Relaxed surfaces of Zr2PCl2 (P-3m1)

Miller indices refer to the conventional cell with roughly a = 3.7 Å, c = 9.0 Å. A slab's termination, or an adsorbate's site, needn't be the most stable one. Unless it was free, the lattice is the bulk crystal's, which may come from another functional.

A (0001) slab (4 Cl, 2 P and 4 Zr atoms), relaxed in r2SCAN+D4:
10
Lattice="3.7113 0 0 -1.8556 3.2141 0 0 0 30.1696" pbc="T T F"
Cl 0 2.143 7.499
Zr 1.856 1.071 9.188
P 0 0 10.525
Zr 0 2.143 11.864
Cl 1.856 1.071 13.55
Cl 0 2.143 16.619
Zr 1.856 1.071 18.306
P 0 0 19.645
Zr 0 2.143 20.982
Cl 1.856 1.071 22.67

A (10-12) slab (12 Cl, 6 P and 12 Zr atoms), relaxed in r2SCAN+D4:
30
Lattice="3.7113 0 0 0 11.1571 0 0 0 35.1235" pbc="T T F"
Cl 1.856 4.8 7.7
Zr 0 4.99 9.565
Cl 0 2.517 10.155
P 1.856 5.995 10.959
Zr 1.856 3.455 11.876
Cl 1.856 0.745 12.737
Zr 0 6.036 12.684
P 0 3.747 13.621
Cl 1.856 6.846 14.511
Zr 0 1.422 14.604
Zr 1.856 4.221 15.312
Cl 0 9.956 15.369
P 1.856 1.882 16.25
Cl 0 4.998 17.129
Zr 1.856 10.716 17.237
Zr 0 2.386 17.886
Cl 1.856 8.104 17.995
P 0 0.062 18.874
Cl 1.856 3.146 19.754
Zr 0 8.881 19.812
Zr 1.856 0.523 20.52
Cl 0 6.256 20.612
P 1.856 9.355 21.502
Cl 0 1.2 22.386
Zr 1.856 7.066 22.44
Zr 0 9.646 23.248
P 0 7.107 24.165
Cl 1.856 10.585 24.968
Zr 1.856 8.111 25.559
Cl 0 8.302 27.424

A (02-21) slab (14 Cl, 7 P and 14 Zr atoms), relaxed in r2SCAN+D4:
35
Lattice="3.7113 0 0 -1.8556 18.5194 0 0 0 27.6662" pbc="T T F"
Cl 1.856 6.674 7.358
Zr 0 8.137 8.544
P 1.856 9.84 8.813
Cl 0 15.937 9.103
Zr 0 11.095 10.009
Zr 1.856 17.465 10.218
P 1.856 0.662 10.394
Cl 0 6.776 10.693
Cl 1.856 12.97 10.711
Zr 1.856 8.659 11.251
Zr 0 1.97 11.514
Cl 1.856 3.83 12.214
P 0 10.092 12.27
Cl 1.856 16.227 12.436
Zr 0 18.111 12.875
Zr 1.856 11.633 13.072
Cl 1.856 7.338 13.743
P 0 1.116 13.833
Cl 0 13.413 13.923
Zr 0 9.118 14.594
Zr 1.856 2.639 14.791
Cl 0 4.524 15.23
P 1.856 10.658 15.396
Cl 0 16.92 15.452
Zr 0 0.261 16.152
Zr 0 12.092 16.415
Cl 0 7.78 16.955
Cl 1.856 13.975 16.973
P 1.856 1.569 17.272
Zr 0 3.286 17.448
Zr 1.856 9.655 17.657
Cl 1.856 4.814 18.563
P 0 10.911 18.853
Zr 1.856 12.613 19.122
Cl 0 14.077 20.308

A (10-11) slab (10 Cl, 5 P and 10 Zr atoms), relaxed in r2SCAN+D4:
25
Lattice="3.7113 0 0 1.8556 9.669 0 0 0 33.1781" pbc="T T F"
Cl 1.856 5.766 7.624
Zr 3.711 6.505 9.348
P 1.856 7.875 10.393
Cl 3.711 4.287 10.591
Zr 1.856 5.684 11.965
Zr 3.711 8.391 12.033
Cl 1.856 3.322 13.548
P 3.711 6.428 13.576
Cl 1.856 9.663 13.58
Zr 1.856 7.367 15.073
Zr 3.711 4.446 15.19
Cl 3.711 2.142 16.592
P 1.856 5.395 16.589
Cl 3.711 8.649 16.586
Zr 3.711 6.345 17.988
Zr 1.856 3.424 18.105
Cl 1.856 1.128 19.598
P 3.711 4.363 19.602
Cl 1.856 7.469 19.63
Zr 3.711 2.4 21.145
Zr 1.856 5.107 21.213
Cl 3.711 6.504 22.587
P 1.856 2.916 22.785
Zr 3.711 4.286 23.83
Cl 1.856 5.025 25.555

A (01-11) slab (10 Cl, 5 P and 10 Zr atoms), relaxed in r2SCAN+D4:
25
Lattice="3.7113 0 0 -1.8556 9.669 0 0 0 29.1557" pbc="T T F"
Cl 1.856 6.404 7.4
P 0 0.136 8.203
Zr 0 8.086 8.267
Zr 1.856 1.577 9.146
Cl 0 3.545 9.546
Cl 0 7.171 10.628
Zr 1.856 9.11 10.809
P 1.856 1.04 11.585
Zr 0 2.712 12.159
Cl 1.856 4.662 12.525
Cl 1.856 8.289 13.526
Zr 1.856 0.517 14.088
P 0 2.137 14.578
Zr 1.856 3.757 15.068
Cl 0 5.654 15.63
Cl 0 9.28 16.63
Zr 0 1.562 16.996
P 1.856 3.234 17.571
Zr 0 4.833 18.347
Cl 1.856 6.771 18.527
Cl 0 0.728 19.61
Zr 1.856 2.696 20.009
Zr 1.856 5.857 20.889
P 0 4.137 20.952
Cl 0 7.539 21.755

A (20-21) slab (14 Cl, 7 P and 14 Zr atoms), relaxed in r2SCAN+D4:
35
Lattice="3.7113 0 0 1.8556 18.5194 0 0 0 29.7663" pbc="T T F"
Cl 1.856 5.972 7.599
Cl 1.856 15.325 9.109
Zr 3.711 7.002 9.166
P 1.856 8.548 9.93
Zr 3.711 16.306 10.715
Cl 3.711 5.069 10.825
Zr 3.711 9.397 11.439
P 1.856 17.817 11.558
Zr 1.856 6.709 11.917
Cl 3.711 14.266 12.238
Cl 1.856 10.994 12.658
Zr 1.856 0.047 13.111
P 3.711 7.78 13.311
Zr 1.856 15.829 13.397
Cl 1.856 4.698 13.897
Cl 3.711 1.462 14.496
Zr 1.856 9.016 14.53
P 3.711 16.846 14.883
Zr 3.711 6.156 15.237
Cl 1.856 13.711 15.27
Cl 3.711 10.475 15.87
Zr 1.856 17.863 16.369
P 1.856 7.393 16.455
Zr 3.711 15.126 16.656
Cl 3.711 4.179 17.109
Cl 1.856 0.906 17.528
Zr 3.711 8.464 17.849
P 1.856 15.875 18.208
Zr 1.856 5.775 18.327
Cl 1.856 10.103 18.941
Zr 3.711 17.386 19.051
P 3.711 6.624 19.836
Zr 1.856 8.171 20.6
Cl 1.856 18.367 20.658
Cl 3.711 9.2 22.168

A (20-21) slab (22 Cl, 11 P and 22 Zr atoms), relaxed in r2SCAN+D4:
55
Lattice="3.7113 0 0 1.8556 18.5194 0 0 0 36.0968" pbc="T T F"
Cl 1.856 6.182 7.518
Zr 3.711 7.179 9.109
Cl 1.856 15.161 9.158
P 1.856 8.693 9.921
Cl 3.711 5.205 10.717
Zr 3.711 16.203 10.726
Zr 3.711 9.482 11.454
P 1.856 17.726 11.528
Zr 1.856 6.808 11.854
Cl 3.711 14.226 12.316
Cl 1.856 11.011 12.754
Zr 3.711 18.505 13.061
P 3.711 7.832 13.297
Zr 1.856 15.824 13.44
Cl 1.856 4.741 13.788
Cl 3.711 1.49 14.386
Zr 1.856 8.99 14.618
P 3.711 16.824 14.908
Zr 3.711 6.155 15.183
Cl 1.856 13.759 15.388
Cl 3.711 10.477 15.92
Zr 1.856 17.992 16.237
P 1.856 7.278 16.47
Zr 3.711 15.125 16.82
Cl 3.711 4.131 17.018
Cl 1.856 0.981 17.522
Zr 3.711 8.444 17.726
P 1.856 16.288 18.048
Zr 1.856 5.612 18.371
Cl 3.711 13.076 18.574
Cl 1.856 9.926 19.079
Zr 3.711 17.451 19.277
P 3.711 6.779 19.626
Zr 1.856 14.584 19.86
Cl 1.856 3.579 20.176
Cl 3.711 0.298 20.709
Zr 1.856 7.902 20.913
P 3.711 15.753 21.189
Zr 3.711 5.067 21.478
Cl 1.856 12.567 21.711
Cl 3.711 9.316 22.309
Zr 1.856 16.752 22.656
P 1.856 6.225 22.8
Zr 3.711 14.071 23.036
Cl 3.711 3.046 23.343
Cl 3.711 18.35 23.781
Zr 3.711 7.249 24.243
Zr 1.856 4.575 24.643
P 1.856 14.85 24.569
Cl 1.856 8.852 25.38
Zr 3.711 16.373 25.371
P 3.711 5.364 26.175
Cl 1.856 17.415 26.939
Zr 1.856 6.878 26.988
Cl 3.711 7.875 28.579
